Relaxed surfaces of Ba2GeSc4Os2Sn (P4/nmm)

Miller indices refer to the conventional cell with roughly a = 4.6 Å, c = 22.6 Å. A slab's termination, or an adsorbate's site, needn't be the most stable one. Unless it was free, the lattice is the bulk crystal's, which may come from another functional.

A (001) slab (4 Ba, 2 Ge, 4 Os, 8 Sc and 2 Sn atoms), relaxed in PBEsol:
20
Lattice="4.6231 0 0 0 4.6231 0 0 0 36.0454" pbc="T T F"
Ba 1.156 1.156 7.945
Sn 3.467 3.467 9.082
Sc 3.467 1.156 11.015
Sc 1.156 3.467 11.015
Os 1.156 1.156 12.514
Os 3.467 3.467 12.545
Sc 3.467 1.156 14.028
Sc 1.156 3.467 14.028
Ge 1.156 1.156 15.72
Ba 3.467 3.467 16.898
Ba 1.156 1.156 19.148
Ge 3.467 3.467 20.325
Sc 3.467 1.156 22.017
Sc 1.156 3.467 22.017
Os 1.156 1.156 23.501
Os 3.467 3.467 23.532
Sc 3.467 1.156 25.03
Sc 1.156 3.467 25.03
Sn 1.156 1.156 26.963
Ba 3.467 3.467 28.101

A (001) slab (4 Ba, 2 Ge, 4 Os, 8 Sc and 2 Sn atoms), relaxed in PBEsol:
20
Lattice="4.6231 0 0 0 4.6231 0 0 0 36.334" pbc="T T F"
Ba 1.156 1.156 7.912
Ge 3.467 3.467 9.076
Sc 3.467 1.156 10.78
Sc 1.156 3.467 10.78
Os 1.156 1.156 12.267
Os 3.467 3.467 12.3
Sc 3.467 1.156 13.79
Sc 1.156 3.467 13.79
Sn 1.156 1.156 15.728
Ba 3.467 3.467 16.882
Ba 1.156 1.156 19.452
Sn 3.467 3.467 20.606
Sc 3.467 1.156 22.544
Sc 1.156 3.467 22.544
Os 1.156 1.156 24.034
Os 3.467 3.467 24.067
Sc 3.467 1.156 25.554
Sc 1.156 3.467 25.554
Ge 1.156 1.156 27.258
Ba 3.467 3.467 28.422
